Relaxed crystal structures

TaW4C5 (P63/mmc), relaxed in r2SCAN:
{"group": "P6_3/mmc", "cell": {"a": 2.937, "c": 28.467}, "sites": [["Ta", "2a", 0, 0, 0], ["W", "4e", 0, 0, 0.1009], ["W", "4e", 0, 0, 0.2003], ["C", "4f", "1/3", "2/3", 0.0525], ["C", "4f", "1/3", "2/3", 0.1508], ["C", "2c", "1/3", "2/3", 0.25]]}

Hf5Ta3W4C12 (C2/m), relaxed in r2SCAN:
{"group": "C2/m", "cell": {"a": 5.424, "b": 9.394, "c": 10.596, "beta": 90.03}, "sites": [["Ta", "2a", 0, 0, 0], ["Hf", "4g", 0, 0.3343, 0], ["Hf", "2c", 0, 0, 0.5], ["Hf", "4h", 0, 0.3343, 0.5], ["Ta", "4i", 0.6656, 0, 0.2487], ["W", "8j", 0.6672, 0.3325, 0.2485], ["C", "4i", 0.3248, 0, 0.1265], ["C", "8j", 0.338, 0.3348, 0.1255], ["C", "4i", 0.3298, 0, 0.3698], ["C", "8j", 0.335, 0.332, 0.3707]]}

TiTaW2C4 (P-3m1), relaxed in r2SCAN:
{"group": "P-3m1", "cell": {"a": 3.04, "c": 10.4}, "sites": [["Ti", "1a", 0, 0, 0], ["Ta", "1b", 0, 0, 0.5], ["W", "2d", "1/3", "2/3", 0.7533], ["C", "2d", "1/3", "2/3", 0.1217], ["C", "2d", "1/3", "2/3", 0.3726]]}

HfTaW2C4 (P-3m1), relaxed in r2SCAN:
{"group": "P-3m1", "cell": {"a": 3.094, "c": 10.548}, "sites": [["Hf", "1a", 0, 0, 0], ["Ta", "1b", 0, 0, 0.5], ["W", "2d", "1/3", "2/3", 0.7471], ["C", "2d", "1/3", "2/3", 0.1311], ["C", "2d", "1/3", "2/3", 0.3763]]}

UTaC2 (P63/mmc), relaxed in r2SCAN:
{"group": "P6_3/mmc", "cell": {"a": 3.255, "c": 11.232}, "sites": [["U", "2a", 0, 0, 0], ["Ta", "2d", "1/3", "2/3", 0.75], ["C", "4f", "1/3", "2/3", 0.1365]]}

Pa2UTa3C6 (P63/mcm), relaxed in r2SCAN:
{"group": "P6_3/mcm", "cell": {"a": 5.725, "c": 11.198}, "sites": [["U", "2b", 0, 0, 0], ["Pa", "4d", "1/3", "2/3", 0], ["Ta", "6g", 0.6656, 0, 0.25], ["C", "12k", 0.3307, 0, 0.1379]]}
